Relaxed structures from a DFT study of the fcc Rh(111) / 3.6 C atoms per nm² / fcc Rh(111) junction

They can include metastable forms and reference structures, such as a clean host or a free molecule. Learned potentials proposed many of the starting structures, and made any amorphous part.

The stack (C2Rh90), relaxed in r2SCAN under constraints:
92
Lattice="8.0623 0 0 -4.0312 6.9822 0 0 0 33" pbc="T T F"
Rh 0 1.552 6.5
Rh 2.687 1.552 6.5
Rh 5.375 1.552 6.5
Rh -1.344 3.879 6.5
Rh 1.344 3.879 6.5
Rh 4.031 3.879 6.5
Rh -2.687 6.206 6.5
Rh 0 6.206 6.5
Rh 2.687 6.206 6.5
Rh 1.344 0.776 8.694
Rh 4.031 0.776 8.694
Rh 6.719 0.776 8.694
Rh 0 3.103 8.694
Rh 2.687 3.103 8.694
Rh 5.375 3.103 8.694
Rh -1.344 5.431 8.694
Rh 1.344 5.431 8.694
Rh 4.031 5.431 8.694
Rh 4.031 2.328 10.841
Rh 0 4.655 10.849
Rh 0 0 10.874
Rh -1.342 2.328 10.872
Rh 1.342 2.328 10.872
Rh -2.687 4.657 10.872
Rh 2.687 4.657 10.872
Rh -1.345 6.98 10.871
Rh 1.345 6.98 10.871
Rh 2.696 1.556 13.038
Rh 5.367 1.556 13.038
Rh 4.031 3.87 13.039
Rh 0 1.565 13.072
Rh -1.335 3.884 13.06
Rh 1.335 3.884 13.06
Rh -2.677 6.201 13.071
Rh 0 6.197 13.059
Rh 2.677 6.201 13.071
Rh 4.031 0.715 15.278
Rh 1.369 0.789 15.271
Rh 6.694 0.789 15.271
Rh 0 3.127 15.324
Rh 2.633 3.133 15.279
Rh 5.429 3.133 15.279
Rh -1.322 5.418 15.323
Rh 1.322 5.418 15.323
Rh 4.031 5.402 15.272
C 0 0.001 16.527
C 4.031 2.33 16.5
Rh -1.325 3.893 17.594
Rh 1.325 3.893 17.594
Rh 0 6.189 17.593
Rh 2.651 1.534 17.687
Rh 5.411 1.534 17.687
Rh 0 1.633 17.667
Rh 4.031 3.922 17.687
Rh -2.618 6.17 17.668
Rh 2.618 6.17 17.668
Rh 0 4.66 19.836
Rh 0 0.005 19.883
Rh 2.693 0.003 19.865
Rh 5.369 0.003 19.865
Rh -1.345 2.339 19.866
Rh 1.345 2.339 19.866
Rh 4.031 2.332 19.908
Rh -2.682 4.655 19.866
Rh 2.682 4.655 19.866
Rh 0 1.56 22.073
Rh 2.686 1.554 22.081
Rh 5.377 1.554 22.081
Rh -1.343 3.882 22.074
Rh 1.343 3.882 22.074
Rh 4.031 3.885 22.081
Rh -2.684 6.208 22.073
Rh 0 6.21 22.074
Rh 2.684 6.208 22.073
Rh 1.344 0.78 24.241
Rh 4.031 0.78 24.241
Rh 6.719 0.78 24.241
Rh 0 3.107 24.241
Rh 2.687 3.107 24.241
Rh 5.375 3.107 24.241
Rh -1.344 5.435 24.241
Rh 1.344 5.435 24.241
Rh 4.031 5.435 24.241
Rh 0 0.004 26.435
Rh 2.687 0.004 26.435
Rh 5.375 0.004 26.435
Rh -1.344 2.331 26.435
Rh 1.344 2.331 26.435
Rh 4.031 2.331 26.435
Rh -2.687 4.659 26.435
Rh 0 4.659 26.435
Rh 2.687 4.659 26.435

The stack (C2Rh90), relaxed in r2SCAN under constraints:
92
Lattice="8.0623 0 0 -4.0312 6.9822 0 0 0 33" pbc="T T F"
Rh 0 1.552 6.5
Rh 2.687 1.552 6.5
Rh 5.375 1.552 6.5
Rh -1.344 3.879 6.5
Rh 1.344 3.879 6.5
Rh 4.031 3.879 6.5
Rh -2.687 6.206 6.5
Rh 0 6.206 6.5
Rh 2.687 6.206 6.5
Rh 1.344 0.776 8.694
Rh 4.031 0.776 8.694
Rh 6.719 0.776 8.694
Rh 0 3.103 8.694
Rh 2.687 3.103 8.694
Rh 5.375 3.103 8.694
Rh -1.344 5.431 8.694
Rh 1.344 5.431 8.694
Rh 4.031 5.431 8.694
Rh 2.695 0.008 10.841
Rh 5.361 0.008 10.845
Rh 4.031 2.312 10.844
Rh -2.686 4.651 10.843
Rh -0.001 0.007 10.852
Rh 1.348 2.326 10.876
Rh 6.714 2.326 10.873
Rh 0.003 4.656 10.86
Rh 2.682 4.653 10.851
Rh -2.629 6.231 13.047
Rh 2.635 6.233 13.042
Rh 2.683 1.545 13.111
Rh 0.006 1.586 13.08
Rh 5.381 1.553 13.088
Rh 4.034 3.806 13.052
Rh -1.317 3.88 13.074
Rh 1.315 3.87 13.106
Rh -0.015 6.189 13.079
C 4.028 5.408 14.238
Rh -1.332 2.391 15.345
Rh 1.295 6.973 15.341
Rh 0.088 0.049 15.395
Rh 2.737 0.027 15.403
Rh 4.024 2.32 15.386
Rh 1.393 2.352 15.374
Rh -2.618 4.631 15.438
Rh 2.651 4.614 15.439
Rh 0.016 4.662 15.392
C 6.703 0.778 16.566
Rh 2.686 1.547 17.622
Rh -0.015 6.183 17.648
Rh 0.064 1.592 17.725
Rh 5.308 1.594 17.713
Rh -1.323 3.898 17.686
Rh 1.327 3.874 17.662
Rh 4.047 3.879 17.652
Rh 2.69 6.131 17.729
Rh -2.645 6.194 17.681
Rh 2.694 3.099 19.848
Rh 1.356 0.77 19.867
Rh 4.033 0.766 19.864
Rh 6.723 0.776 19.908
Rh 0.003 3.104 19.899
Rh 5.385 3.106 19.872
Rh -1.334 5.429 19.874
Rh 1.34 5.428 19.871
Rh 4.047 5.43 19.871
Rh 2.695 0.003 22.074
Rh -1.336 2.331 22.084
Rh 1.355 2.328 22.076
Rh 4.036 2.329 22.073
Rh -2.682 4.654 22.074
Rh 0.011 4.656 22.079
Rh 2.697 4.652 22.075
Rh -4.021 6.979 22.08
Rh 1.349 6.98 22.08
Rh 0.008 1.55 24.248
Rh 2.695 1.55 24.248
Rh 5.383 1.55 24.248
Rh -1.336 3.878 24.248
Rh 1.352 3.878 24.248
Rh 4.039 3.878 24.248
Rh -2.68 6.205 24.248
Rh 0.008 6.205 24.248
Rh 2.695 6.205 24.248
Rh 1.352 0.775 26.442
Rh 4.039 0.775 26.442
Rh 6.726 0.775 26.442
Rh 0.008 3.102 26.442
Rh 2.695 3.102 26.442
Rh 5.383 3.102 26.442
Rh -1.336 5.429 26.442
Rh 1.352 5.429 26.442
Rh 4.039 5.429 26.442

The stack (C2Rh90), relaxed in r2SCAN under constraints:
92
Lattice="8.0623 0 0 -4.0312 6.9822 0 0 0 33" pbc="T T F"
Rh 0 1.552 6.5
Rh 2.687 1.552 6.5
Rh 5.375 1.552 6.5
Rh -1.344 3.879 6.5
Rh 1.344 3.879 6.5
Rh 4.031 3.879 6.5
Rh -2.687 6.206 6.5
Rh 0 6.206 6.5
Rh 2.687 6.206 6.5
Rh 1.344 0.776 8.694
Rh 4.031 0.776 8.694
Rh 6.719 0.776 8.694
Rh 0 3.103 8.694
Rh 2.687 3.103 8.694
Rh 5.375 3.103 8.694
Rh -1.344 5.431 8.694
Rh 1.344 5.431 8.694
Rh 4.031 5.431 8.694
Rh 8.06 0.002 10.843
Rh 5.376 4.652 10.843
Rh 2.69 0.002 10.87
Rh 5.375 0.001 10.875
Rh 1.345 2.328 10.871
Rh 4.032 2.327 10.875
Rh 6.716 2.326 10.872
Rh 0.001 4.657 10.871
Rh 2.688 4.655 10.873
Rh -0.002 1.54 13.042
Rh -1.356 3.883 13.042
Rh -2.7 6.199 13.019
Rh 2.692 1.548 13.069
Rh 5.38 1.555 13.09
Rh 1.349 3.883 13.052
Rh 4.042 3.892 13.063
Rh -0.002 6.213 13.07
Rh 2.704 6.21 13.064
Rh 1.332 0.713 15.262
Rh 4.055 0.789 15.313
Rh 6.687 0.762 15.318
Rh -0.055 3.071 15.264
Rh 2.747 3.12 15.286
Rh 5.347 3.082 15.318
Rh 4.03 5.429 15.33
Rh -1.403 5.451 15.262
Rh 1.39 5.472 15.287
C 1.384 2.27 16.502
C -0.029 4.72 16.503
Rh 5.402 1.569 17.567
Rh 4.077 3.922 17.599
Rh -2.69 6.207 17.621
Rh 2.745 6.227 17.6
Rh -0.035 1.516 17.669
Rh 2.777 1.538 17.675
Rh -1.394 3.869 17.669
Rh 1.411 3.919 17.699
Rh 0.03 6.293 17.675
Rh 5.419 0.026 19.843
Rh 4.072 2.359 19.843
Rh 0.036 0.02 19.86
Rh 2.713 0.019 19.861
Rh -1.311 2.351 19.864
Rh 1.374 2.352 19.899
Rh -2.656 4.682 19.859
Rh 0.032 4.674 19.899
Rh 2.731 4.684 19.863
Rh 0.034 1.572 22.075
Rh 2.725 1.573 22.069
Rh 5.411 1.575 22.062
Rh -1.311 3.902 22.075
Rh 1.382 3.905 22.076
Rh 4.068 3.904 22.071
Rh -2.652 6.229 22.076
Rh 0.035 6.233 22.07
Rh 2.725 6.229 22.071
Rh 1.379 0.799 24.236
Rh 4.066 0.799 24.236
Rh 6.754 0.799 24.236
Rh 0.035 3.127 24.236
Rh 2.723 3.127 24.236
Rh 5.41 3.127 24.236
Rh -1.309 5.454 24.236
Rh 1.379 5.454 24.236
Rh 4.066 5.454 24.236
Rh 0.035 0.023 26.431
Rh 2.723 0.023 26.431
Rh 5.41 0.023 26.431
Rh -1.309 2.351 26.431
Rh 1.379 2.351 26.431
Rh 4.066 2.351 26.431
Rh -2.652 4.678 26.431
Rh 0.035 4.678 26.431
Rh 2.723 4.678 26.431

The stack (C2Rh89), relaxed in r2SCAN under constraints:
91
Lattice="8.0623 0 0 -4.0312 6.9822 0 0 0 33" pbc="T T F"
Rh 0 1.552 6.5
Rh 2.687 1.552 6.5
Rh 5.375 1.552 6.5
Rh -1.344 3.879 6.5
Rh 1.344 3.879 6.5
Rh 4.031 3.879 6.5
Rh -2.687 6.206 6.5
Rh 0 6.206 6.5
Rh 2.687 6.206 6.5
Rh 1.344 0.776 8.694
Rh 4.031 0.776 8.694
Rh 6.719 0.776 8.694
Rh 0 3.103 8.694
Rh 2.687 3.103 8.694
Rh 5.375 3.103 8.694
Rh -1.344 5.431 8.694
Rh 1.344 5.431 8.694
Rh 4.031 5.431 8.694
Rh 2.69 0.001 10.867
Rh 1.343 2.327 10.867
Rh 4.03 2.323 10.867
Rh 6.719 2.324 10.865
Rh -2.681 4.65 10.86
Rh 0.003 4.654 10.865
Rh 2.688 4.651 10.863
Rh -4.029 6.981 10.862
Rh 1.345 6.98 10.866
Rh 0.002 1.545 13.072
Rh 2.686 1.552 13.073
Rh 5.373 1.553 13.078
Rh -1.357 3.888 13.059
Rh 1.351 3.881 13.073
Rh 4.035 3.881 13.063
Rh -2.687 6.203 13.064
Rh -0.002 6.208 13.077
Rh 2.695 6.202 13.065
Rh -0.041 3.126 15.199
Rh 1.329 0.807 15.307
Rh 4.041 0.77 15.259
Rh 6.711 0.766 15.261
Rh 2.654 3.098 15.308
Rh 5.366 3.106 15.276
Rh -1.35 5.437 15.276
Rh 1.348 5.442 15.262
Rh 4.038 5.426 15.252
C 1.837 2.042 16.943
Rh -1.264 2.281 17.441
Rh 0.08 4.609 17.441
Rh 5.361 0.009 17.475
Rh 2.633 0.09 17.487
Rh 3.929 2.332 17.488
Rh -2.671 4.647 17.469
Rh 2.732 4.699 17.485
Rh 4.014 6.924 17.485
C 0.722 2.688 17.626
Rh 0.152 3.018 19.586
Rh 1.402 0.707 19.717
Rh 6.768 0.736 19.682
Rh 4.075 0.754 19.681
Rh 2.78 3.092 19.716
Rh 5.441 3.072 19.658
Rh -1.281 5.395 19.656
Rh 1.406 5.411 19.68
Rh 4.108 5.389 19.683
Rh 0.049 1.53 21.866
Rh 2.737 1.525 21.883
Rh 5.431 1.525 21.872
Rh -1.282 3.846 21.869
Rh 4.099 3.848 21.885
Rh 1.389 3.851 21.866
Rh -2.624 6.167 21.885
Rh 0.054 6.175 21.872
Rh 2.743 6.176 21.877
Rh -1.294 2.301 24.046
Rh 1.394 2.301 24.046
Rh 4.081 2.301 24.046
Rh -2.638 4.628 24.046
Rh 0.05 4.628 24.046
Rh 2.737 4.628 24.046
Rh -3.981 6.956 24.046
Rh -1.294 6.956 24.046
Rh 1.394 6.956 24.046
Rh 1.394 0.749 26.24
Rh 4.081 0.749 26.24
Rh 6.768 0.749 26.24
Rh 0.05 3.077 26.24
Rh 2.737 3.077 26.24
Rh 5.425 3.077 26.24
Rh -1.294 5.404 26.24
Rh 1.394 5.404 26.24
Rh 4.081 5.404 26.24

One of the parted halves (CRh54), relaxed in r2SCAN with the first 18 atoms held:
55
Lattice="8.0623 0 0 -4.0312 6.9822 0 0 0 33" pbc="T T F"
Rh 0 1.552 6.5
Rh 2.687 1.552 6.5
Rh 5.375 1.552 6.5
Rh -1.344 3.879 6.5
Rh 1.344 3.879 6.5
Rh 4.031 3.879 6.5
Rh -2.687 6.206 6.5
Rh 0 6.206 6.5
Rh 2.687 6.206 6.5
Rh 1.344 0.776 8.694
Rh 4.031 0.776 8.694
Rh 6.719 0.776 8.694
Rh 0 3.103 8.694
Rh 2.687 3.103 8.694
Rh 5.375 3.103 8.694
Rh -1.344 5.431 8.694
Rh 1.344 5.431 8.694
Rh 4.031 5.431 8.694
Rh 0 0 10.865
Rh 2.687 0 10.864
Rh -1.341 2.326 10.871
Rh 1.344 2.326 10.864
Rh 4.029 2.326 10.871
Rh -2.688 4.656 10.871
Rh 0.004 4.656 10.862
Rh 2.684 4.656 10.862
Rh 1.344 6.978 10.862
Rh -0.003 1.554 13.078
Rh 2.691 1.554 13.078
Rh 5.375 1.552 13.07
Rh -1.344 3.879 13.071
Rh 1.343 3.881 13.081
Rh 4.031 3.879 13.071
Rh -2.688 6.202 13.08
Rh 0.001 6.205 13.082
Rh 2.686 6.205 13.082
Rh 1.344 0.776 15.232
Rh 5.375 3.103 15.248
Rh 4.023 0.776 15.257
Rh 6.726 0.776 15.257
Rh 0.004 3.096 15.257
Rh 2.683 3.096 15.257
Rh -1.347 5.437 15.258
Rh 1.344 5.431 15.261
Rh 4.034 5.437 15.258
Rh 5.375 0.01 17.427
Rh 4.067 2.352 17.398
Rh 6.683 2.352 17.398
Rh 5.375 4.619 17.397
Rh -0.004 4.658 17.427
Rh 2.692 4.658 17.427
Rh 1.344 2.408 17.482
Rh -1.279 6.948 17.481
Rh 3.967 6.948 17.481
C 1.344 0.783 18.424

One of the parted halves (C2Rh36), relaxed in r2SCAN with the first 18 atoms held:
38
Lattice="8.0623 0 0 -4.0312 6.9822 0 0 0 33" pbc="T T F"
Rh -1.339 2.325 24.198
Rh 1.348 2.325 24.198
Rh 4.036 2.325 24.198
Rh -2.683 4.652 24.198
Rh 0.005 4.652 24.198
Rh 2.692 4.652 24.198
Rh -4.027 6.98 24.198
Rh -1.339 6.98 24.198
Rh 1.348 6.98 24.198
Rh 0.005 1.549 26.392
Rh 2.692 1.549 26.392
Rh 5.379 1.549 26.392
Rh -1.339 3.876 26.392
Rh 1.348 3.876 26.392
Rh 4.036 3.876 26.392
Rh -2.683 6.204 26.392
Rh 0.005 6.204 26.392
Rh 2.692 6.204 26.392
C 4.036 0.769 18.848
C 0.005 3.096 18.83
Rh 0.005 1.474 19.787
Rh 2.652 1.569 19.821
Rh 5.419 1.569 19.821
Rh -1.401 3.908 19.79
Rh 1.41 3.908 19.79
Rh 0.005 6.154 19.817
Rh 4.036 3.918 19.87
Rh -2.723 6.179 19.871
Rh 2.732 6.179 19.871
Rh 1.355 0.779 22.037
Rh 6.717 0.779 22.037
Rh 2.691 3.092 22.037
Rh 5.38 3.092 22.037
Rh -1.332 5.432 22.037
Rh 1.34 5.432 22.037
Rh 4.036 0.773 22.073
Rh 0.005 3.1 22.064
Rh 4.036 5.428 22.058

One of the parted halves (C2Rh54), relaxed in r2SCAN with the first 18 atoms held:
56
Lattice="8.0623 0 0 -4.0312 6.9822 0 0 0 33" pbc="T T F"
Rh 0 1.552 6.5
Rh 2.687 1.552 6.5
Rh 5.375 1.552 6.5
Rh -1.344 3.879 6.5
Rh 1.344 3.879 6.5
Rh 4.031 3.879 6.5
Rh -2.687 6.206 6.5
Rh 0 6.206 6.5
Rh 2.687 6.206 6.5
Rh 1.344 0.776 8.694
Rh 4.031 0.776 8.694
Rh 6.719 0.776 8.694
Rh 0 3.103 8.694
Rh 2.687 3.103 8.694
Rh 5.375 3.103 8.694
Rh -1.344 5.431 8.694
Rh 1.344 5.431 8.694
Rh 4.031 5.431 8.694
Rh -1.342 2.329 10.869
Rh 1.345 2.327 10.868
Rh 4.032 2.327 10.868
Rh -2.683 4.656 10.861
Rh -0.002 4.656 10.861
Rh 2.689 4.654 10.868
Rh -4.027 6.981 10.869
Rh -1.342 6.979 10.861
Rh 1.343 6.981 10.869
Rh 0.005 1.555 13.068
Rh 2.69 1.557 13.071
Rh 5.375 1.554 13.068
Rh -1.341 3.878 13.081
Rh 1.349 3.879 13.074
Rh 4.031 3.879 13.073
Rh -2.687 6.209 13.081
Rh 0.005 6.209 13.081
Rh 2.69 6.204 13.068
Rh 6.722 0.778 15.23
Rh 2.691 3.105 15.25
Rh -1.34 5.434 15.233
Rh 1.342 0.772 15.26
Rh 4.04 0.772 15.26
Rh -0.004 3.102 15.261
Rh 5.386 3.102 15.261
Rh 1.347 5.442 15.261
Rh 4.036 5.442 15.261
Rh 1.385 2.355 17.418
Rh 3.998 2.355 17.418
Rh 2.692 4.619 17.417
Rh 2.692 0.073 17.497
Rh -1.339 2.379 17.471
Rh 0.063 4.627 17.497
Rh 5.32 4.627 17.497
Rh -3.988 6.965 17.471
Rh 1.309 6.965 17.471
C 6.722 0.784 18.449
C -1.339 5.437 18.466

One of the parted halves (CRh54), relaxed in r2SCAN with the first 18 atoms held:
55
Lattice="8.0623 0 0 -4.0312 6.9822 0 0 0 33" pbc="T T F"
Rh 0 1.552 6.5
Rh 2.687 1.552 6.5
Rh 5.375 1.552 6.5
Rh -1.344 3.879 6.5
Rh 1.344 3.879 6.5
Rh 4.031 3.879 6.5
Rh -2.687 6.206 6.5
Rh 0 6.206 6.5
Rh 2.687 6.206 6.5
Rh 1.344 0.776 8.694
Rh 4.031 0.776 8.694
Rh 6.719 0.776 8.694
Rh 0 3.103 8.694
Rh 2.687 3.103 8.694
Rh 5.375 3.103 8.694
Rh -1.344 5.431 8.694
Rh 1.344 5.431 8.694
Rh 4.031 5.431 8.694
Rh 0 0.001 10.872
Rh 2.691 0 10.862
Rh 5.371 0.001 10.861
Rh -1.343 2.327 10.865
Rh 1.343 2.327 10.865
Rh 4.032 2.323 10.862
Rh -2.686 4.653 10.87
Rh 0 4.654 10.864
Rh 2.685 4.653 10.87
Rh 0.001 1.548 13.08
Rh 2.69 1.55 13.083
Rh 5.374 1.55 13.082
Rh -1.346 3.881 13.077
Rh 1.347 3.881 13.078
Rh 4.032 3.88 13.069
Rh -2.687 6.206 13.071
Rh 0.001 6.209 13.081
Rh 2.688 6.206 13.07
Rh 0.001 3.104 15.233
Rh 4.031 5.43 15.248
Rh 1.342 0.783 15.259
Rh 4.032 0.776 15.261
Rh 6.723 0.782 15.258
Rh 2.68 3.103 15.258
Rh 5.384 3.104 15.257
Rh -1.339 5.423 15.257
Rh 1.34 5.424 15.257
Rh 2.685 0.004 17.426
Rh 5.38 0.002 17.427
Rh 4.03 2.337 17.425
Rh 2.724 4.68 17.397
Rh 5.339 4.68 17.398
Rh 4.032 6.946 17.396
Rh 1.407 2.294 17.482
Rh 6.652 2.294 17.483
Rh 0 4.737 17.483
C -0.002 3.112 18.426

One of the parted halves (CRh36), relaxed in r2SCAN with the first 18 atoms held:
37
Lattice="8.0623 0 0 -4.0312 6.9822 0 0 0 33" pbc="T T F"
Rh -1.339 2.325 24.198
Rh 1.348 2.325 24.198
Rh 4.036 2.325 24.198
Rh -2.683 4.652 24.198
Rh 0.005 4.652 24.198
Rh 2.692 4.652 24.198
Rh -4.027 6.98 24.198
Rh -1.339 6.98 24.198
Rh 1.348 6.98 24.198
Rh 0.005 1.549 26.392
Rh 2.692 1.549 26.392
Rh 5.379 1.549 26.392
Rh -1.339 3.876 26.392
Rh 1.348 3.876 26.392
Rh 4.036 3.876 26.392
Rh -2.683 6.204 26.392
Rh 0.005 6.204 26.392
Rh 2.692 6.204 26.392
C 4.037 5.421 18.874
Rh 4.036 3.793 19.807
Rh -2.617 6.24 19.811
Rh 2.627 6.24 19.812
Rh 2.688 1.548 19.865
Rh 5.384 1.549 19.865
Rh 0.005 1.591 19.895
Rh -1.301 3.854 19.895
Rh 1.311 3.855 19.895
Rh 0.005 6.194 19.864
Rh 1.345 0.768 22.044
Rh 4.036 0.773 22.042
Rh 6.727 0.768 22.045
Rh 2.696 3.107 22.044
Rh 5.376 3.107 22.045
Rh -1.346 5.428 22.045
Rh 1.356 5.428 22.045
Rh 0.005 3.101 22.06
Rh 4.036 5.428 22.065

One of the parted halves (Rh54), relaxed in r2SCAN with the first 18 atoms held:
54
Lattice="8.0623 0 0 -4.0312 6.9822 0 0 0 33" pbc="T T F"
Rh 0 1.552 6.5
Rh 2.687 1.552 6.5
Rh 5.375 1.552 6.5
Rh -1.344 3.879 6.5
Rh 1.344 3.879 6.5
Rh 4.031 3.879 6.5
Rh -2.687 6.206 6.5
Rh 0 6.206 6.5
Rh 2.687 6.206 6.5
Rh 1.344 0.776 8.694
Rh 4.031 0.776 8.694
Rh 6.719 0.776 8.694
Rh 0 3.103 8.694
Rh 2.687 3.103 8.694
Rh 5.375 3.103 8.694
Rh -1.344 5.431 8.694
Rh 1.344 5.431 8.694
Rh 4.031 5.431 8.694
Rh 0 -0.001 10.866
Rh 5.375 0 10.865
Rh -1.344 2.327 10.866
Rh 1.343 2.326 10.865
Rh 4.032 2.327 10.866
Rh 0 4.654 10.865
Rh 2.687 4.654 10.865
Rh 5.374 4.654 10.865
Rh -1.344 6.981 10.865
Rh 0.001 1.551 13.081
Rh 2.688 1.55 13.081
Rh 5.376 1.551 13.081
Rh -1.343 3.878 13.08
Rh 1.344 3.878 13.079
Rh 4.032 3.879 13.08
Rh -2.687 6.205 13.08
Rh 0.001 6.205 13.079
Rh 2.688 6.205 13.08
Rh 1.344 0.775 15.258
Rh 4.031 0.774 15.258
Rh 6.72 0.774 15.258
Rh 0.001 3.101 15.257
Rh 2.688 3.102 15.257
Rh 5.375 3.103 15.258
Rh -1.343 5.429 15.257
Rh 1.344 5.429 15.257
Rh 4.031 5.429 15.258
Rh 0.001 0.002 17.409
Rh 2.688 0.003 17.409
Rh 5.376 0.002 17.409
Rh -1.343 2.331 17.411
Rh 1.345 2.331 17.41
Rh 4.032 2.33 17.41
Rh -2.687 4.658 17.41
Rh 0.001 4.657 17.409
Rh 2.687 4.658 17.409

One of the parted halves (C2Rh36), relaxed in r2SCAN with the first 18 atoms held:
38
Lattice="8.0623 0 0 -4.0312 6.9822 0 0 0 33" pbc="T T F"
Rh -1.339 2.325 24.198
Rh 1.348 2.325 24.198
Rh 4.036 2.325 24.198
Rh -2.683 4.652 24.198
Rh 0.005 4.652 24.198
Rh 2.692 4.652 24.198
Rh -4.027 6.98 24.198
Rh -1.339 6.98 24.198
Rh 1.348 6.98 24.198
Rh 0.005 1.549 26.392
Rh 2.692 1.549 26.392
Rh 5.379 1.549 26.392
Rh -1.339 3.876 26.392
Rh 1.348 3.876 26.392
Rh 4.036 3.876 26.392
Rh -2.683 6.204 26.392
Rh 0.005 6.204 26.392
Rh 2.692 6.204 26.392
C 1.348 0.768 18.848
C 5.38 3.095 18.829
Rh 5.38 1.473 19.786
Rh -0.036 1.568 19.821
Rh 2.732 1.568 19.82
Rh -1.277 3.907 19.789
Rh 3.975 3.907 19.79
Rh -2.683 6.152 19.818
Rh 1.349 3.916 19.87
Rh 0.045 6.177 19.871
Rh 2.653 6.178 19.871
Rh 4.03 0.778 22.037
Rh 6.73 0.778 22.037
Rh 0.004 3.091 22.037
Rh 2.693 3.091 22.037
Rh -1.347 5.431 22.036
Rh 4.044 5.431 22.036
Rh 1.349 0.772 22.072
Rh 5.38 3.099 22.064
Rh 1.348 5.427 22.057

One of the parted halves (C2Rh54), relaxed in r2SCAN with the first 18 atoms held:
56
Lattice="8.0623 0 0 -4.0312 6.9822 0 0 0 33" pbc="T T F"
Rh 0 1.552 6.5
Rh 2.687 1.552 6.5
Rh 5.375 1.552 6.5
Rh -1.344 3.879 6.5
Rh 1.344 3.879 6.5
Rh 4.031 3.879 6.5
Rh -2.687 6.206 6.5
Rh 0 6.206 6.5
Rh 2.687 6.206 6.5
Rh 1.344 0.776 8.694
Rh 4.031 0.776 8.694
Rh 6.719 0.776 8.694
Rh 0 3.103 8.694
Rh 2.687 3.103 8.694
Rh 5.375 3.103 8.694
Rh -1.344 5.431 8.694
Rh 1.344 5.431 8.694
Rh 4.031 5.431 8.694
Rh 0 0 10.867
Rh 2.691 0.003 10.861
Rh 5.372 0.002 10.861
Rh 1.346 2.327 10.869
Rh 4.032 2.325 10.861
Rh 6.717 2.327 10.869
Rh -2.687 4.656 10.867
Rh 0.001 4.657 10.868
Rh 2.689 4.655 10.867
Rh 0.001 1.551 13.066
Rh 2.686 1.556 13.08
Rh 5.378 1.555 13.08
Rh -1.345 3.883 13.067
Rh 1.347 3.884 13.067
Rh 4.033 3.886 13.07
Rh -2.689 6.208 13.072
Rh 0.001 6.207 13.08
Rh 2.691 6.207 13.072
Rh 4.032 0.781 15.232
Rh 0.001 3.106 15.227
Rh 4.032 5.433 15.248
Rh 1.345 0.788 15.259
Rh 6.719 0.788 15.259
Rh 2.683 3.101 15.258
Rh 5.381 3.101 15.258
Rh -1.336 5.431 15.259
Rh 1.337 5.431 15.259
Rh 2.726 4.684 17.416
Rh 5.338 4.684 17.416
Rh 4.032 6.947 17.415
Rh 1.383 2.311 17.468
Rh 6.68 2.311 17.467
Rh 4.031 2.402 17.496
Rh 0.001 4.708 17.467
Rh -1.402 6.955 17.496
Rh 1.403 6.956 17.496
C 0.001 3.112 18.445
C 4.03 0.783 18.464

One of the parted halves (Rh36), relaxed in r2SCAN with the first 18 atoms held:
36
Lattice="8.0623 0 0 -4.0312 6.9822 0 0 0 33" pbc="T T F"
Rh -1.339 2.325 24.198
Rh 1.348 2.325 24.198
Rh 4.036 2.325 24.198
Rh -2.683 4.652 24.198
Rh 0.005 4.652 24.198
Rh 2.692 4.652 24.198
Rh -4.027 6.98 24.198
Rh -1.339 6.98 24.198
Rh 1.348 6.98 24.198
Rh 0.005 1.549 26.392
Rh 2.692 1.549 26.392
Rh 5.379 1.549 26.392
Rh -1.339 3.876 26.392
Rh 1.348 3.876 26.392
Rh 4.036 3.876 26.392
Rh -2.683 6.204 26.392
Rh 0.005 6.204 26.392
Rh 2.692 6.204 26.392
Rh 0.007 1.548 19.887
Rh 2.693 1.548 19.884
Rh 5.381 1.55 19.886
Rh -1.339 3.875 19.885
Rh 1.349 3.878 19.884
Rh 4.039 3.876 19.885
Rh -2.683 6.205 19.885
Rh 0.007 6.203 19.885
Rh 2.693 6.202 19.885
Rh 1.349 0.774 22.047
Rh 4.037 0.774 22.048
Rh 6.724 0.774 22.048
Rh 0.005 3.101 22.047
Rh 2.693 3.102 22.048
Rh 5.381 3.102 22.047
Rh -1.339 5.429 22.048
Rh 1.349 5.429 22.047
Rh 4.037 5.429 22.047

One of the parted halves (CRh54, net moment 6.6 μB), relaxed in r2SCAN with the first 18 atoms held:
55
Lattice="8.0623 0 0 -4.0312 6.9822 0 0 0 33" pbc="T T F"
Rh 0 1.552 6.5
Rh 2.687 1.552 6.5
Rh 5.375 1.552 6.5
Rh -1.344 3.879 6.5
Rh 1.344 3.879 6.5
Rh 4.031 3.879 6.5
Rh -2.687 6.206 6.5
Rh 0 6.206 6.5
Rh 2.687 6.206 6.5
Rh 1.344 0.776 8.694
Rh 4.031 0.776 8.694
Rh 6.719 0.776 8.694
Rh 0 3.103 8.694
Rh 2.687 3.103 8.694
Rh 5.375 3.103 8.694
Rh -1.344 5.431 8.694
Rh 1.344 5.431 8.694
Rh 4.031 5.431 8.694
Rh 0 0 10.867
Rh 2.687 0 10.867
Rh -1.342 2.326 10.873
Rh 1.343 2.327 10.866
Rh 4.029 2.326 10.873
Rh -2.688 4.657 10.873
Rh 0.003 4.656 10.864
Rh 2.684 4.656 10.864
Rh 1.344 6.979 10.865
Rh -0.003 1.554 13.079
Rh 2.691 1.554 13.079
Rh 5.375 1.552 13.07
Rh -1.344 3.879 13.07
Rh 1.344 3.882 13.081
Rh 4.031 3.879 13.07
Rh -2.687 6.202 13.08
Rh 0.002 6.205 13.083
Rh 2.686 6.206 13.083
Rh 1.344 0.776 15.233
Rh 4.024 0.776 15.259
Rh 6.725 0.776 15.259
Rh 0.004 3.097 15.259
Rh 2.684 3.097 15.259
Rh 5.375 3.103 15.25
Rh -1.347 5.437 15.26
Rh 1.344 5.431 15.262
Rh 4.034 5.437 15.26
Rh 5.374 0.01 17.429
Rh 4.067 2.352 17.402
Rh 6.683 2.351 17.403
Rh 5.375 4.618 17.402
Rh -0.006 4.656 17.429
Rh 2.693 4.656 17.429
Rh 1.344 2.407 17.483
Rh -1.279 6.949 17.482
Rh 3.966 6.948 17.481
C 1.343 0.782 18.425
